Relaxed surfaces of Mn2CrSbO6 (R3)

Miller indices refer to the conventional cell with roughly a = 5.2 Å, c = 14.2 Å. A slab's termination, or an adsorbate's site, needn't be the most stable one. Unless it was free, the lattice is the bulk crystal's, which may come from another functional.

A (10-11) slab (6 Cr, 12 Mn, 36 O and 6 Sb atoms, net moment 0.4 μB), relaxed in r2SCAN+rVV10+U with the first 24 atoms held:
60
Lattice="5.2043 0 0 0 10.0476 0 0 0 27.1824" pbc="T T F"
O 4.175 4.729 11.441
O 1.572 9.753 11.441
Sb 2.602 3.5 11.71
Sb 0 8.524 11.71
O 0.889 2.632 12.185
O 3.491 7.656 12.185
O 4.322 0.062 12.582
O 1.72 5.086 12.582
Cr 0 4.217 13.059
Cr 2.602 9.241 13.059
O 3.627 2.989 13.323
O 1.025 8.013 13.323
Mn 0 1.378 13.949
Mn 2.602 6.402 13.949
O 1.912 0.596 14.284
O 4.514 5.62 14.284
O 0.688 3.449 14.792
O 3.29 8.473 14.792
Mn 2.602 2.669 15.119
Mn 0 7.692 15.119
O 4.175 1.053 15.742
O 1.572 6.077 15.742
Sb 0 4.848 16.011
Sb 2.602 9.871 16.011
Sb 2.617 7.18 7.345
Sb 5.091 1.998 7.41
O 4.301 8.467 7.37
O 3.407 1.22 7.973
O 0.838 6.299 8.118
O 4.278 3.635 8.236
O 1.663 8.672 8.24
Cr 5.2 7.816 8.691
Cr 2.686 2.766 8.886
O 0.988 1.697 9.025
O 3.597 6.635 9.02
Mn 5.16 5.045 9.539
Mn 2.61 9.931 9.503
O 1.91 4.229 9.975
O 4.551 9.256 9.975
O 3.277 2.048 10.546
O 0.662 7.106 10.553
Mn 0.032 1.279 10.824
Mn 2.575 6.362 10.786
O 3.482 3.988 16.428
O 0.863 9.046 16.382
O 1.727 1.379 17.022
O 4.342 6.341 17.114
Cr 5.188 0.434 17.478
Cr 2.577 5.477 17.49
O 1.043 4.152 17.594
O 3.577 9.317 17.617
Mn 2.676 2.733 18.04
Mn 5.155 7.674 18.389
O 4.318 1.89 18.529
O 1.651 6.844 18.452
O 0.775 9.331 18.925
O 3.159 4.326 18.995
Mn 2.463 8.435 19.045
Mn 5.009 3.669 19.102
O 3.896 7.66 19.726

A (11-20) slab (12 Cr, 24 Mn, 72 O and 12 Sb atoms), relaxed in r2SCAN+rVV10+U with the first 48 atoms held:
120
Lattice="9.0141 0 0 -3.0047 9.5879 0 0 0 29.3457" pbc="T T F"
O -0.195 1.285 11.661
O 2.81 6.079 11.661
O 3.12 1.285 11.797
O 6.125 6.079 11.797
O 4.396 3.508 12.344
O -1.613 8.302 12.344
O 7.708 3.508 12.492
O 1.698 8.302 12.492
O 1.417 3.508 12.684
O 4.422 8.302 12.684
Mn 6.009 0.443 13.374
Sb 0 2.255 13.374
Cr 3.005 2.536 13.374
Mn 6.009 4.355 13.374
Mn 0 5.236 13.374
Sb 3.005 7.049 13.374
Cr 6.009 7.33 13.374
Mn 0 9.149 13.374
O 1.581 1.285 14.062
O 4.586 6.079 14.062
O 4.312 1.285 14.263
O -1.697 6.079 14.263
O 7.627 1.285 14.399
O 1.618 6.079 14.399
O -0.111 3.508 14.946
O 2.894 8.302 14.946
O 3.201 3.508 15.094
O 6.205 8.302 15.094
O 5.924 3.508 15.286
O -0.085 8.302 15.286
Mn 1.502 0.443 15.976
Sb 4.507 2.255 15.976
Cr 7.512 2.536 15.976
Mn 1.502 4.355 15.976
Mn 4.507 5.236 15.976
Sb -1.502 7.049 15.976
Cr 1.502 7.33 15.976
Mn 4.507 9.149 15.976
O 6.088 1.285 16.664
O 0.079 6.079 16.664
O -0.195 1.285 16.865
O 2.81 6.079 16.865
O 3.12 1.285 17.001
O 6.125 6.079 17.001
O 4.396 3.508 17.549
O -1.613 8.302 17.549
O 7.708 3.508 17.696
O 1.698 8.302 17.696
O 4.186 3.4 7.303
O -1.823 8.194 7.303
O 7.748 3.996 7.493
O 1.739 8.79 7.493
O 1.356 3.821 7.651
O 4.361 8.615 7.651
Sb -0.144 2.256 7.887
Sb 2.861 7.05 7.887
Cr 2.876 2.962 8.226
Mn 5.862 4.363 8.151
Cr 5.88 7.756 8.226
Mn -0.148 9.157 8.151
Mn 5.974 0.28 8.418
Mn -0.035 5.074 8.418
O 1.854 1.383 8.648
O 4.859 6.177 8.648
O 4.48 1.298 9.102
O -1.529 6.092 9.102
O 7.396 1.29 9.216
O 1.387 6.084 9.216
O -0.055 3.309 9.73
O 2.949 8.103 9.73
O 3.171 3.575 9.95
O 6.175 8.369 9.95
O 5.903 3.575 10.108
O -0.106 8.369 10.108
Mn 1.529 0.577 10.649
Mn 4.533 5.371 10.649
Sb 4.535 2.276 10.794
Cr 7.5 2.53 10.761
Mn 1.425 4.379 10.828
Sb -1.475 7.069 10.794
Cr 1.49 7.323 10.761
Mn 4.43 9.173 10.828
O 6.088 1.304 11.518
O 0.078 6.098 11.518
O 1.411 3.507 17.898
O 4.416 8.301 17.898
Mn 5.98 0.384 18.514
Mn -0.029 5.178 18.514
Sb 0.005 2.239 18.584
Cr 2.999 2.517 18.568
Sb 3.01 7.033 18.584
Cr 6.004 7.311 18.568
Mn 5.969 4.299 18.687
Mn -0.04 9.093 18.687
O 1.582 1.254 19.259
O 4.587 6.048 19.259
O 4.296 1.217 19.393
O -1.713 6.011 19.393
O 7.539 1.308 19.515
O 1.53 6.102 19.515
O -0.095 3.415 20.216
O 2.91 8.209 20.216
O 3.225 3.464 20.302
O 6.229 8.257 20.303
O 5.852 3.521 20.726
O -0.158 8.315 20.726
Sb 4.477 2.095 21.131
Sb -1.532 6.889 21.131
Cr 7.501 2.321 21.162
Mn 1.518 4.355 21.156
Cr 1.492 7.115 21.162
Mn 4.522 9.149 21.156
Mn 1.513 0.593 21.294
Mn 4.518 5.387 21.294
O 6.061 1.175 21.793
O 0.052 5.969 21.793
O -0.31 1.081 21.896
O 2.695 5.876 21.896
O 3.098 1.45 22.223
O 6.104 6.241 22.223
